Relaxed structures: P-62m TaN(10-10) on Fm-3m BaF2(111)

7 cells of TaN(10-10) on 6 of BaF2(111), with [1-21-6] along [1-21]; the film is strained by −1.9% and −5.0% in the plane and +3.0% along its normal. The learned potential PET-MAD placed the film on the substrate, for up to three pairs of terminations. DFT then relaxed up to 6 Å on each side of the interface, with the rest of the substrate held and the rest of the film rigid, and the same atoms of each slab alone.

The interface (36 Ba, 72 F, 63 N and 63 Ta atoms), relaxed in r2SCAN+rVV10:
234
Lattice="0 7.5386 0 -13.0572 0 0 0 0 48" pbc="T T F"
F -10.88 3.768 7.07
F -6.528 3.768 7.07
F -2.176 3.768 7.07
F -8.704 7.537 7.07
F -4.352 7.537 7.07
F 0 7.537 7.07
Ba -10.884 1.251 7.895
Ba -6.532 1.251 7.895
Ba -2.179 1.251 7.895
Ba -8.708 5.02 7.895
Ba -4.355 5.02 7.895
Ba -0.003 5.02 7.895
F -8.706 2.509 8.803
F -4.353 2.509 8.803
F -0.001 2.509 8.803
F -10.882 6.278 8.803
F -6.529 6.278 8.803
F -2.177 6.278 8.803
F -10.88 1.258 10.539
F -6.528 1.258 10.539
F -2.175 1.258 10.539
F -8.704 5.028 10.539
F -4.352 5.028 10.539
F 0.001 5.028 10.539
Ba -8.709 2.512 11.449
Ba -4.357 2.512 11.449
Ba -0.004 2.512 11.449
Ba -10.886 6.282 11.449
Ba -6.533 6.282 11.449
Ba -2.181 6.282 11.449
F -8.705 0 12.35
F -4.352 0 12.35
F 0 0 12.35
F -10.881 3.769 12.35
F -6.529 3.769 12.35
F -2.176 3.769 12.35
F -8.705 2.513 14.127
F -4.352 2.513 14.127
F 0 2.513 14.127
F -10.881 6.282 14.127
F -6.529 6.282 14.127
F -2.176 6.282 14.127
Ba -8.705 0 15.015
Ba -4.352 0 15.015
Ba 0 0 15.015
Ba -10.881 3.769 15.015
Ba -6.529 3.769 15.015
Ba -2.176 3.769 15.015
F -10.881 1.256 15.904
F -6.529 1.256 15.904
F -2.176 1.256 15.904
F -8.705 5.026 15.904
F -4.352 5.026 15.904
F 0 5.026 15.904
F -8.705 0 17.68
F -4.352 0 17.68
F 0 0 17.68
F -10.881 3.769 17.68
F -6.529 3.769 17.68
F -2.176 3.769 17.68
Ba -10.881 1.256 18.569
Ba -6.529 1.256 18.569
Ba -2.176 1.256 18.569
Ba -8.705 5.026 18.569
Ba -4.352 5.026 18.569
Ba 0 5.026 18.569
F -8.705 2.513 19.457
F -4.352 2.513 19.457
F 0 2.513 19.457
F -10.881 6.282 19.457
F -6.529 6.282 19.457
F -2.176 6.282 19.457
F -10.881 1.256 21.234
F -6.529 1.256 21.234
F -2.176 1.256 21.234
F -8.705 5.026 21.234
F -4.352 5.026 21.234
F 0 5.026 21.234
Ba -4.334 2.56 22.079
Ba -6.563 6.307 22.066
Ba -2.195 6.286 22.117
Ba -13.028 2.432 22.214
Ba -8.732 2.517 22.155
Ba -10.871 6.263 22.203
F -4.393 0.013 22.747
F -6.592 3.801 22.929
F -2.046 3.771 23.014
F -8.754 0.069 23.136
F -13.028 7.361 23.131
F -10.87 3.789 23.157
F -4.075 5.019 24.52
F -2.152 0.808 24.615
F -4.626 2.312 24.662
F -6.678 6.5 24.737
F -12.869 2.389 24.906
F -8.625 2.661 24.938
F -10.852 6.353 25.047
Ba -4.373 7.409 25.338
Ba -2.359 3.272 25.532
Ba -6.365 4.038 25.479
Ba -8.554 0.249 25.894
Ba -10.911 3.877 25.927
Ba -0.123 7.354 25.89
F -8.468 5.218 26.521
F -0.412 4.628 26.629
F -2.457 6.138 26.565
F -11.016 0.981 27.006
F -5.859 1.753 26.96
N -0.611 0.561 28.632
N -2.447 2.769 28.604
Ta -0.883 3.964 28.579
N -4.403 4.828 28.613
Ta -8.549 4.964 28.597
Ta -2.986 6.171 28.56
N -6.324 6.94 28.638
Ta -4.841 0.685 28.679
N -8.243 1.514 28.651
Ta -12.186 1.863 28.721
Ta -6.725 2.777 28.715
N -10.05 3.693 28.651
N -11.854 5.922 28.654
Ta -10.407 7.225 28.743
Ta -1.949 1.305 30.036
Ta -3.821 3.444 30.046
Ta -7.581 0.167 30.106
Ta -9.445 2.335 30.142
Ta -11.297 4.52 30.121
Ta -5.71 5.577 30.066
Ta -0.105 6.679 30.082
N -4.053 1.349 30.413
N -5.946 3.487 30.42
N -0.347 4.584 30.421
N -7.817 5.619 30.401
N -2.216 6.731 30.362
N -9.67 0.242 30.493
N -11.534 2.437 30.508
N -0.358 0.81 31.43
N -7.79 1.865 31.443
N -2.209 2.967 31.413
N -9.666 4.034 31.45
N -4.075 5.114 31.409
N -5.933 7.262 31.424
N -11.541 6.191 31.452
Ta -11.332 0.714 31.749
Ta -5.706 1.801 31.708
Ta -0.137 2.885 31.721
Ta -7.582 3.946 31.708
Ta -1.993 5.043 31.698
Ta -9.451 6.096 31.733
Ta -3.846 7.192 31.678
Ta -1.048 0.203 33.239
N -4.406 1.047 33.235
Ta -8.497 1.272 33.246
Ta -2.905 2.363 33.23
N -6.27 3.202 33.239
Ta -10.37 3.429 33.25
N -0.694 4.281 33.242
Ta -4.764 4.513 33.23
N -8.132 5.352 33.246
Ta -12.241 5.584 33.248
N -2.554 6.434 33.231
Ta -6.631 6.663 33.238
N -11.881 2.125 33.252
N -10.007 7.506 33.255
Ta -11.314 0.724 34.765
Ta -5.718 1.801 34.765
Ta -0.122 2.878 34.765
Ta -7.583 3.955 34.765
Ta -1.987 5.032 34.765
Ta -9.448 6.109 34.765
Ta -3.852 7.186 34.765
N -0.349 0.804 35.062
N -7.81 1.881 35.062
N -2.214 2.958 35.062
N -9.675 4.034 35.062
N -4.08 5.111 35.062
N -11.541 6.188 35.062
N -5.945 7.265 35.062
N -9.676 0.265 36.033
N -4.08 1.342 36.033
N -11.541 2.419 36.033
N -5.945 3.496 36.033
N -0.349 4.573 36.033
N -7.81 5.65 36.033
N -2.214 6.726 36.033
Ta -7.588 0.188 36.339
Ta -1.992 1.265 36.339
Ta -9.453 2.342 36.339
Ta -3.857 3.419 36.339
Ta -11.319 4.496 36.339
Ta -5.723 5.573 36.339
Ta -0.127 6.649 36.339
Ta -4.77 0.744 37.848
Ta -12.232 1.821 37.848
Ta -6.636 2.897 37.848
Ta -1.04 3.975 37.848
Ta -8.501 5.051 37.848
Ta -2.905 6.128 37.848
Ta -10.366 7.205 37.848
N -0.692 0.507 37.89
N -8.153 1.584 37.89
N -2.558 2.661 37.89
N -10.019 3.737 37.89
N -4.423 4.814 37.89
N -11.884 5.891 37.89
N -6.288 6.968 37.89
Ta -7.64 0.143 39.415
Ta -2.044 1.22 39.415
Ta -9.505 2.297 39.415
Ta -3.909 3.374 39.415
Ta -11.37 4.45 39.415
Ta -5.774 5.527 39.415
Ta -0.178 6.604 39.415
N -9.744 0.205 39.751
N -4.148 1.282 39.751
N -11.609 2.359 39.751
N -6.013 3.436 39.751
N -0.417 4.513 39.751
N -7.879 5.59 39.751
N -2.283 6.667 39.751
Ta -11.49 0.577 40.796
N -0.461 0.703 40.762
Ta -5.894 1.653 40.796
N -7.922 1.78 40.762
Ta -0.298 2.73 40.796
N -2.326 2.856 40.762
Ta -7.759 3.807 40.796
N -9.788 3.933 40.762
Ta -2.163 4.884 40.796
N -4.192 5.01 40.762
Ta -9.624 5.961 40.796
N -11.653 6.087 40.762
Ta -4.028 7.038 40.796
N -6.057 7.164 40.762

The strained slab of P-62m TaN(10-10) alone (63 N and 63 Ta atoms), relaxed in r2SCAN+rVV10:
126
Lattice="0 7.5386 0 -13.0572 0 0 0 0 25.6" pbc="T T F"
Ta -4.83 0.708 6.733
Ta -12.294 1.784 6.734
Ta -6.704 2.856 6.735
Ta -1.111 3.93 6.735
Ta -8.571 5.006 6.735
Ta -2.971 6.087 6.733
Ta -10.427 7.169 6.733
N -0.689 0.526 6.82
N -8.156 1.598 6.819
N -2.564 2.673 6.819
N -10.026 3.751 6.819
N -4.425 4.833 6.819
N -11.881 5.914 6.82
N -6.283 6.99 6.82
Ta -7.611 0.18 8.223
Ta -2.016 1.257 8.224
Ta -9.479 2.333 8.225
Ta -3.883 3.411 8.224
Ta -11.343 4.489 8.224
Ta -5.746 5.566 8.223
Ta -0.149 6.643 8.223
N -9.739 0.22 8.523
N -4.144 1.297 8.523
N -11.606 2.374 8.523
N -6.01 3.452 8.521
N -0.413 4.529 8.52
N -7.874 5.606 8.519
N -2.278 6.682 8.52
N -0.396 0.776 9.575
N -7.857 1.853 9.574
N -2.262 2.93 9.573
N -9.723 4.007 9.573
N -4.127 5.084 9.574
N -11.588 6.161 9.575
N -5.992 7.237 9.575
Ta -11.37 0.695 9.84
Ta -5.774 1.773 9.839
Ta -0.178 2.85 9.837
Ta -7.639 3.927 9.836
Ta -2.043 5.004 9.836
Ta -9.504 6.08 9.837
Ta -3.908 7.157 9.839
Ta -1.092 0.175 11.374
N -4.462 1.021 11.368
Ta -8.553 1.252 11.374
N -11.924 2.098 11.368
Ta -2.957 2.329 11.374
N -6.328 3.175 11.368
Ta -10.419 3.406 11.374
N -0.732 4.252 11.367
Ta -4.823 4.483 11.374
N -8.193 5.329 11.367
Ta -12.284 5.56 11.374
N -2.597 6.405 11.368
Ta -6.688 6.637 11.374
N -10.058 7.483 11.368
Ta -11.362 0.7 12.894
Ta -5.766 1.777 12.894
Ta -0.17 2.854 12.894
Ta -7.631 3.931 12.894
Ta -2.035 5.008 12.894
Ta -9.496 6.085 12.894
Ta -3.9 7.162 12.894
N -0.397 0.78 13.191
N -7.858 1.857 13.191
N -2.262 2.934 13.191
N -9.723 4.011 13.191
N -4.128 5.088 13.191
N -11.589 6.164 13.191
N -5.993 7.241 13.191
N -9.724 0.241 14.161
N -4.128 1.318 14.161
N -11.589 2.395 14.161
N -5.993 3.472 14.161
N -0.397 4.549 14.161
N -7.858 5.626 14.161
N -2.263 6.702 14.161
Ta -7.636 0.164 14.468
Ta -2.04 1.241 14.468
Ta -9.501 2.318 14.468
Ta -3.905 3.395 14.468
Ta -11.367 4.472 14.468
Ta -5.771 5.549 14.468
Ta -0.175 6.626 14.468
N -0.74 0.483 16.019
Ta -4.818 0.72 15.976
N -8.201 1.56 16.019
Ta -12.28 1.797 15.976
N -2.606 2.637 16.019
Ta -6.684 2.874 15.976
N -10.067 3.714 16.019
Ta -1.088 3.951 15.976
N -4.471 4.791 16.019
Ta -8.549 5.028 15.976
N -11.932 5.867 16.019
Ta -2.953 6.104 15.976
N -6.336 6.944 16.019
Ta -10.414 7.181 15.976
Ta -7.688 0.119 17.544
Ta -2.092 1.196 17.544
Ta -9.553 2.273 17.544
Ta -3.957 3.35 17.544
Ta -11.418 4.427 17.544
Ta -5.822 5.504 17.544
Ta -0.227 6.58 17.544
N -9.792 0.181 17.88
N -4.196 1.258 17.88
N -11.657 2.335 17.88
N -6.061 3.412 17.88
N -0.465 4.489 17.88
N -7.927 5.566 17.88
N -2.331 6.643 17.88
Ta -11.538 0.553 18.925
N -0.509 0.679 18.891
Ta -5.942 1.63 18.925
N -7.97 1.756 18.891
Ta -0.346 2.707 18.925
N -2.374 2.833 18.891
Ta -7.807 3.783 18.925
N -9.836 3.909 18.891
Ta -2.211 4.86 18.925
N -4.24 4.986 18.891
Ta -9.672 5.937 18.925
N -11.701 6.063 18.891
Ta -4.077 7.014 18.925
N -6.105 7.14 18.891

The interface (36 Ba, 72 F, 63 N and 63 Ta atoms), relaxed in r2SCAN+rVV10:
234
Lattice="0 7.5386 0 -13.0572 0 0 0 0 48" pbc="T T F"
F -10.88 3.768 6.938
F -6.528 3.768 6.938
F -2.176 3.768 6.938
F -8.704 7.537 6.938
F -4.352 7.537 6.938
F 0 7.537 6.938
Ba -10.884 1.251 7.763
Ba -6.532 1.251 7.763
Ba -2.179 1.251 7.763
Ba -8.708 5.02 7.763
Ba -4.355 5.02 7.763
Ba -0.003 5.02 7.763
F -8.706 2.509 8.671
F -4.353 2.509 8.671
F -0.001 2.509 8.671
F -10.882 6.278 8.671
F -6.529 6.278 8.671
F -2.177 6.278 8.671
F -10.88 1.258 10.408
F -6.528 1.258 10.408
F -2.175 1.258 10.408
F -8.704 5.028 10.408
F -4.352 5.028 10.408
F 0.001 5.028 10.408
Ba -8.709 2.512 11.317
Ba -4.357 2.512 11.317
Ba -0.004 2.512 11.317
Ba -10.886 6.282 11.317
Ba -6.533 6.282 11.317
Ba -2.181 6.282 11.317
F -8.705 0 12.218
F -4.352 0 12.218
F 0 0 12.218
F -10.881 3.769 12.218
F -6.529 3.769 12.218
F -2.176 3.769 12.218
F -8.705 2.513 13.995
F -4.352 2.513 13.995
F 0 2.513 13.995
F -10.881 6.282 13.995
F -6.529 6.282 13.995
F -2.176 6.282 13.995
Ba -8.705 0 14.883
Ba -4.352 0 14.883
Ba 0 0 14.883
Ba -10.881 3.769 14.883
Ba -6.529 3.769 14.883
Ba -2.176 3.769 14.883
F -10.881 1.256 15.772
F -6.529 1.256 15.772
F -2.176 1.256 15.772
F -8.705 5.026 15.772
F -4.352 5.026 15.772
F 0 5.026 15.772
F -8.705 0 17.549
F -4.352 0 17.549
F 0 0 17.549
F -10.881 3.769 17.549
F -6.529 3.769 17.549
F -2.176 3.769 17.549
Ba -10.881 1.256 18.437
Ba -6.529 1.256 18.437
Ba -2.176 1.256 18.437
Ba -8.705 5.026 18.437
Ba -4.352 5.026 18.437
Ba 0 5.026 18.437
F -8.705 2.513 19.326
F -4.352 2.513 19.326
F 0 2.513 19.326
F -10.881 6.282 19.326
F -6.529 6.282 19.326
F -2.176 6.282 19.326
F -10.881 1.256 21.102
F -6.529 1.256 21.102
F -2.176 1.256 21.102
F -8.705 5.026 21.102
F -4.352 5.026 21.102
F 0 5.026 21.102
Ba -0.04 2.538 21.936
Ba -8.734 2.525 21.985
Ba -4.322 2.481 22.045
Ba -10.864 6.316 21.952
Ba -2.186 6.289 22.014
Ba -6.504 6.223 22.067
F -10.942 3.751 22.659
F -0.042 0.05 22.795
F -8.571 0.009 22.915
F -6.471 3.634 22.88
F -2.231 3.84 22.983
F -4.347 7.535 23.024
F -8.732 4.509 24.337
F -10.583 1.225 24.449
F -11.268 6.003 24.492
F -0.154 2.737 24.599
F -2.026 6.438 24.746
F -6.351 6.106 24.831
F -4.312 2.544 24.871
Ba -10.922 3.607 25.247
Ba -12.854 0.284 25.375
Ba -8.958 6.916 25.423
Ba -6.629 3.57 25.54
Ba -2.081 4.04 25.724
Ba -4.286 7.525 25.789
F -1.932 1.469 26.368
F -8.879 2.476 26.456
F -6.955 0.775 26.571
F -4.395 4.885 26.97
F -11.696 6.003 27.119
N -0.386 4.439 28.009
N -9.522 0.262 28.054
N -4.1 1.286 28.116
N -11.529 2.389 28.055
N -6.032 3.379 28.113
N -7.746 5.626 28.051
N -2.248 6.648 28.102
Ta -7.511 0.087 28.422
Ta -2.004 1.139 28.411
Ta -9.526 2.274 28.385
Ta -4.065 3.163 28.533
Ta -11.449 4.316 28.499
Ta -5.853 5.396 28.539
Ta -0.329 6.422 28.509
Ta -12.293 1.682 29.795
Ta -1.103 3.811 29.789
Ta -8.56 4.952 29.812
Ta -10.348 7.137 29.788
Ta -4.809 0.597 29.875
N -8.209 1.472 29.917
Ta -6.714 2.779 29.884
N -10.063 3.626 29.944
N -11.891 5.828 29.926
Ta -2.981 6.036 29.868
N -0.752 0.377 29.961
N -2.619 2.512 29.959
N -4.461 4.692 29.967
N -6.342 6.842 29.985
Ta -9.527 2.209 31.439
Ta -11.383 4.365 31.433
Ta -0.187 6.517 31.441
Ta -7.664 0.056 31.456
Ta -2.061 1.123 31.464
Ta -3.916 3.281 31.46
Ta -5.795 5.44 31.473
N -9.758 0.125 31.684
N -4.151 1.197 31.73
N -11.626 2.271 31.675
N -6.015 3.362 31.73
N -0.426 4.425 31.667
N -7.902 5.509 31.694
N -2.284 6.58 31.715
N -0.411 0.671 32.725
N -7.881 1.753 32.72
N -2.271 2.826 32.725
N -9.749 3.902 32.719
N -4.138 4.98 32.73
N -11.605 6.057 32.718
N -6.014 7.135 32.731
Ta -11.387 0.593 32.993
Ta -5.792 1.669 33.003
Ta -0.187 2.75 32.986
Ta -7.662 3.824 32.999
Ta -2.053 4.899 32.995
Ta -9.527 5.975 32.995
Ta -3.926 7.05 33.008
Ta -1.118 0.071 34.528
N -4.49 0.907 34.528
Ta -8.579 1.148 34.528
N -11.951 1.984 34.528
Ta -2.983 2.225 34.528
N -6.356 3.061 34.528
Ta -10.444 3.302 34.528
N -0.76 4.138 34.528
Ta -4.848 4.378 34.528
N -8.221 5.214 34.528
Ta -12.31 5.455 34.528
N -2.625 6.291 34.528
Ta -6.714 6.532 34.528
N -10.086 7.368 34.528
Ta -11.404 0.578 36.072
Ta -5.808 1.655 36.072
Ta -0.212 2.732 36.072
Ta -7.673 3.808 36.072
Ta -2.077 4.885 36.072
Ta -9.538 5.962 36.072
Ta -3.942 7.039 36.072
N -0.441 0.651 36.345
N -7.902 1.728 36.345
N -2.306 2.805 36.345
N -9.767 3.882 36.345
N -4.171 4.959 36.345
N -11.632 6.035 36.345
N -6.037 7.112 36.345
N -9.782 0.097 37.39
N -4.186 1.174 37.39
N -11.648 2.251 37.39
N -6.052 3.328 37.39
N -0.456 4.405 37.39
N -7.917 5.482 37.39
N -2.321 6.559 37.39
Ta -7.676 0.038 37.605
Ta -2.08 1.114 37.605
Ta -9.542 2.191 37.605
Ta -3.946 3.268 37.605
Ta -11.407 4.345 37.605
Ta -5.811 5.422 37.605
Ta -0.215 6.499 37.605
N -0.735 0.397 39.103
N -8.197 1.474 39.103
N -2.601 2.551 39.103
N -10.062 3.627 39.103
N -4.466 4.704 39.103
N -11.927 5.781 39.103
N -6.331 6.858 39.103
Ta -4.816 0.628 39.277
Ta -12.277 1.705 39.277
Ta -6.681 2.781 39.277
Ta -1.085 3.858 39.277
Ta -8.546 4.935 39.277
Ta -2.95 6.012 39.277
Ta -10.412 7.089 39.277
Ta -2.14 1.06 40.561
Ta -9.601 2.137 40.561
Ta -4.005 3.214 40.561
Ta -11.466 4.291 40.561
Ta -5.87 5.368 40.561
Ta -0.275 6.445 40.561
Ta -7.736 7.522 40.561
N -9.634 0.226 41.012
N -4.038 1.303 41.012
N -11.499 2.38 41.012
N -5.903 3.457 41.012
N -0.307 4.534 41.012
N -7.769 5.611 41.012
N -2.173 6.688 41.012

The strained slab of P-62m TaN(10-10) alone (63 N and 63 Ta atoms), relaxed in r2SCAN+rVV10:
126
Lattice="0 7.5386 0 -13.0572 0 0 0 0 26.88" pbc="T T F"
N -9.562 0.318 6.882
N -3.966 1.395 6.882
N -11.428 2.472 6.882
N -5.832 3.549 6.882
N -0.236 4.626 6.883
N -7.697 5.703 6.882
N -2.101 6.78 6.883
Ta -7.737 0.01 7.435
Ta -2.141 1.087 7.435
Ta -9.602 2.164 7.435
Ta -4.006 3.241 7.435
Ta -11.467 4.318 7.435
Ta -5.872 5.395 7.435
Ta -0.276 6.472 7.435
Ta -4.821 0.65 8.683
Ta -12.282 1.727 8.683
Ta -6.686 2.804 8.683
Ta -1.09 3.881 8.683
Ta -8.551 4.958 8.683
Ta -2.955 6.034 8.683
Ta -10.416 7.111 8.683
N -0.721 0.43 8.902
N -8.183 1.507 8.902
N -2.587 2.583 8.902
N -10.048 3.66 8.902
N -4.452 4.737 8.902
N -11.913 5.814 8.902
N -6.317 6.891 8.902
Ta -7.672 0.065 10.368
Ta -2.076 1.142 10.368
Ta -9.538 2.219 10.368
Ta -3.942 3.296 10.368
Ta -11.403 4.373 10.368
Ta -5.807 5.45 10.368
Ta -0.211 6.527 10.368
N -9.788 0.12 10.572
N -4.192 1.197 10.572
N -11.653 2.274 10.572
N -6.057 3.351 10.572
N -0.461 4.428 10.572
N -7.923 5.504 10.572
N -2.327 6.581 10.572
N -0.432 0.683 11.632
N -7.893 1.76 11.632
N -2.297 2.837 11.632
N -9.758 3.914 11.632
N -4.162 4.991 11.632
N -11.624 6.068 11.632
N -6.028 7.145 11.632
Ta -11.406 0.602 11.903
Ta -5.81 1.679 11.903
Ta -0.214 2.756 11.903
Ta -7.676 3.833 11.903
Ta -2.08 4.909 11.903
Ta -9.541 5.986 11.903
Ta -3.945 7.063 11.903
Ta -1.135 0.083 13.434
N -4.507 0.919 13.433
Ta -8.596 1.16 13.434
N -11.969 1.996 13.433
Ta -3 2.236 13.434
N -6.373 3.073 13.433
Ta -10.461 3.313 13.434
N -0.777 4.149 13.433
Ta -4.865 4.39 13.434
N -8.238 5.226 13.433
Ta -12.327 5.467 13.434
N -2.642 6.303 13.433
Ta -6.731 6.544 13.434
N -10.103 7.38 13.433
Ta -11.421 0.59 14.977
Ta -5.825 1.666 14.977
Ta -0.229 2.743 14.977
Ta -7.69 3.82 14.977
Ta -2.094 4.897 14.977
Ta -9.555 5.974 14.977
Ta -3.959 7.051 14.977
N -0.458 0.663 15.25
N -7.919 1.74 15.25
N -2.323 2.817 15.25
N -9.784 3.894 15.25
N -4.188 4.97 15.25
N -11.649 6.047 15.25
N -6.054 7.124 15.25
N -9.8 0.109 16.296
N -4.204 1.186 16.296
N -11.665 2.263 16.296
N -6.069 3.34 16.296
N -0.473 4.417 16.296
N -7.934 5.494 16.296
N -2.338 6.571 16.296
Ta -7.693 0.049 16.51
Ta -2.098 1.126 16.51
Ta -9.559 2.203 16.51
Ta -3.963 3.28 16.51
Ta -11.424 4.357 16.51
Ta -5.828 5.434 16.51
Ta -0.232 6.511 16.51
N -0.752 0.409 18.008
N -8.214 1.485 18.008
N -2.618 2.562 18.008
N -10.079 3.639 18.008
N -4.483 4.716 18.008
N -11.944 5.793 18.008
N -6.348 6.87 18.008
Ta -4.833 0.64 18.182
Ta -12.294 1.716 18.182
Ta -6.698 2.793 18.182
Ta -1.102 3.87 18.182
Ta -8.563 4.947 18.182
Ta -2.967 6.024 18.182
Ta -10.429 7.101 18.182
Ta -2.157 1.072 19.466
Ta -9.618 2.149 19.466
Ta -4.022 3.226 19.466
Ta -11.483 4.303 19.466
Ta -5.888 5.38 19.466
Ta -0.292 6.457 19.466
Ta -7.753 7.534 19.466
N -9.651 0.238 19.917
N -4.055 1.315 19.917
N -11.516 2.392 19.917
N -5.92 3.469 19.917
N -0.325 4.545 19.917
N -7.786 5.622 19.917
N -2.19 6.699 19.917

The interface (36 Ba, 72 F, 63 N and 63 Ta atoms), relaxed in r2SCAN+rVV10:
234
Lattice="0 7.5386 0 -13.0572 0 0 0 0 48" pbc="T T F"
F -10.88 3.768 7.022
F -6.528 3.768 7.022
F -2.176 3.768 7.022
F -8.704 7.537 7.022
F -4.352 7.537 7.022
F 0 7.537 7.022
Ba -10.884 1.251 7.848
Ba -6.532 1.251 7.848
Ba -2.179 1.251 7.848
Ba -8.708 5.02 7.848
Ba -4.355 5.02 7.848
Ba -0.003 5.02 7.848
F -8.706 2.509 8.755
F -4.353 2.509 8.755
F -0.001 2.509 8.755
F -10.882 6.278 8.755
F -6.529 6.278 8.755
F -2.177 6.278 8.755
F -10.88 1.258 10.492
F -6.528 1.258 10.492
F -2.175 1.258 10.492
F -8.704 5.028 10.492
F -4.352 5.028 10.492
F 0.001 5.028 10.492
Ba -8.709 2.512 11.401
Ba -4.357 2.512 11.401
Ba -0.004 2.512 11.401
Ba -10.886 6.282 11.401
Ba -6.533 6.282 11.401
Ba -2.181 6.282 11.401
F -8.705 0 12.302
F -4.352 0 12.302
F 0 0 12.302
F -10.881 3.769 12.302
F -6.529 3.769 12.302
F -2.176 3.769 12.302
F -8.705 2.513 14.079
F -4.352 2.513 14.079
F 0 2.513 14.079
F -10.881 6.282 14.079
F -6.529 6.282 14.079
F -2.176 6.282 14.079
Ba -8.705 0 14.968
Ba -4.352 0 14.968
Ba 0 0 14.968
Ba -10.881 3.769 14.968
Ba -6.529 3.769 14.968
Ba -2.176 3.769 14.968
F -10.881 1.256 15.856
F -6.529 1.256 15.856
F -2.176 1.256 15.856
F -8.705 5.026 15.856
F -4.352 5.026 15.856
F 0 5.026 15.856
F -8.705 0 17.633
F -4.352 0 17.633
F 0 0 17.633
F -10.881 3.769 17.633
F -6.529 3.769 17.633
F -2.176 3.769 17.633
Ba -10.881 1.256 18.521
Ba -6.529 1.256 18.521
Ba -2.176 1.256 18.521
Ba -8.705 5.026 18.521
Ba -4.352 5.026 18.521
Ba 0 5.026 18.521
F -8.705 2.513 19.41
F -4.352 2.513 19.41
F 0 2.513 19.41
F -10.881 6.282 19.41
F -6.529 6.282 19.41
F -2.176 6.282 19.41
F -10.881 1.256 21.187
F -6.529 1.256 21.187
F -2.176 1.256 21.187
F -8.705 5.026 21.187
F -4.352 5.026 21.187
F 0 5.026 21.187
Ba -8.666 2.543 22.038
Ba -0.049 2.529 22.038
Ba -10.873 6.28 22.016
Ba -4.343 2.478 22.142
Ba -6.518 6.246 22.127
Ba -2.199 6.277 22.142
F -10.93 3.717 22.751
F -8.701 7.533 22.832
F -0.05 0.052 22.953
F -6.425 3.719 23.005
F -4.301 0.019 23.119
F -2.236 3.778 23.118
F -8.662 4.905 24.486
F -8.551 2.192 24.62
F -11.077 6.28 24.626
F -0.043 2.742 24.792
F -6.288 6.278 24.78
F -2.144 6.289 24.949
F -4.458 2.5 25.02
Ba -10.742 3.731 25.32
Ba -8.785 7.296 25.397
Ba -12.913 0.242 25.584
Ba -6.728 3.697 25.636
Ba -2.166 3.855 25.857
Ba -4.353 7.499 25.942
F -10.654 1.363 26.337
F -2.109 1.265 26.47
F -4.582 4.748 27.127
F -12.112 5.633 27.133
F -8.119 1.564 27.258
Ta -2.149 1.117 28.614
Ta -9.735 2.161 28.633
Ta -11.554 4.257 28.738
Ta -5.978 5.433 28.722
Ta -7.779 7.532 28.735
N -9.852 0.048 28.808
N -4.277 1.175 28.802
Ta -4.109 3.186 28.776
N -6.208 3.347 28.773
N -0.599 4.317 28.785
Ta -0.409 6.424 28.756
N -2.416 6.565 28.811
N -11.756 2.246 28.877
N -7.999 5.496 28.884
N -0.521 0.644 29.872
N -8.005 1.756 29.872
N -2.4 2.789 29.887
N -9.838 3.87 29.854
N -4.248 4.989 29.863
N -11.71 6.045 29.861
N -6.093 7.141 29.886
Ta -11.484 0.573 30.17
Ta -5.907 1.67 30.182
Ta -0.319 2.716 30.198
Ta -7.765 3.81 30.177
Ta -2.176 4.872 30.174
Ta -9.632 5.961 30.18
Ta -4.014 7.059 30.166
Ta -1.215 0.061 31.701
N -4.583 0.91 31.7
Ta -8.674 1.142 31.685
N -12.039 1.974 31.706
Ta -3.072 2.205 31.71
N -6.45 3.068 31.7
Ta -10.539 3.284 31.694
N -0.86 4.133 31.703
Ta -4.939 4.376 31.684
N -8.316 5.216 31.708
Ta -12.402 5.438 31.683
N -2.718 6.295 31.698
Ta -6.807 6.524 31.699
N -10.178 7.37 31.696
Ta -11.482 0.584 33.23
Ta -5.885 1.667 33.227
Ta -0.291 2.738 33.23
Ta -7.753 3.819 33.23
Ta -2.158 4.896 33.229
Ta -9.619 5.972 33.228
Ta -4.021 7.05 33.226
N -0.508 0.664 33.518
N -7.972 1.741 33.508
N -2.373 2.822 33.522
N -9.838 3.895 33.511
N -4.242 4.972 33.508
N -11.704 6.046 33.506
N -6.106 7.129 33.513
N -9.839 0.129 34.499
N -4.243 1.206 34.499
N -11.704 2.283 34.499
N -6.108 3.36 34.499
N -0.512 4.437 34.499
N -7.974 5.513 34.499
N -2.378 6.59 34.499
Ta -7.747 0.049 34.795
Ta -2.151 1.126 34.795
Ta -9.613 2.203 34.795
Ta -4.017 3.28 34.795
Ta -11.478 4.356 34.795
Ta -5.882 5.434 34.795
Ta -0.286 6.51 34.795
N -0.835 0.384 36.331
Ta -4.926 0.608 36.324
N -8.296 1.461 36.331
Ta -12.388 1.685 36.324
N -2.7 2.538 36.331
Ta -6.792 2.762 36.324
N -10.161 3.615 36.331
Ta -1.196 3.839 36.324
N -4.565 4.691 36.331
Ta -8.657 4.916 36.324
N -12.026 5.768 36.331
Ta -3.061 5.993 36.324
N -6.43 6.845 36.331
Ta -10.522 7.07 36.324
Ta -7.762 0.037 37.859
Ta -2.166 1.114 37.859
Ta -9.627 2.191 37.859
Ta -4.031 3.268 37.859
Ta -11.492 4.345 37.859
Ta -5.896 5.422 37.859
Ta -0.3 6.499 37.859
N -9.859 0.107 38.137
N -4.263 1.183 38.137
N -11.724 2.26 38.137
N -6.128 3.337 38.137
N -0.532 4.414 38.137
N -7.994 5.491 38.137
N -2.398 6.568 38.137
N -0.549 0.63 39.216
N -8.01 1.707 39.216
N -2.414 2.784 39.216
N -9.876 3.861 39.216
N -4.28 4.937 39.216
N -11.741 6.014 39.216
N -6.145 7.091 39.216
Ta -11.461 0.603 39.468
Ta -5.865 1.68 39.468
Ta -0.269 2.757 39.468
Ta -7.73 3.834 39.468
Ta -2.135 4.911 39.468
Ta -9.596 5.988 39.468
Ta -4 7.065 39.468
N -4.482 0.999 40.864
N -11.943 2.075 40.864
N -6.347 3.152 40.864
N -0.751 4.229 40.864
N -8.213 5.306 40.864
N -2.616 6.383 40.864
N -10.078 7.46 40.864
Ta -1.19 0.073 41.017
Ta -8.651 1.149 41.017
Ta -3.055 2.226 41.017
Ta -10.517 3.303 41.017
Ta -4.921 4.38 41.017
Ta -12.382 5.457 41.017
Ta -6.786 6.534 41.017
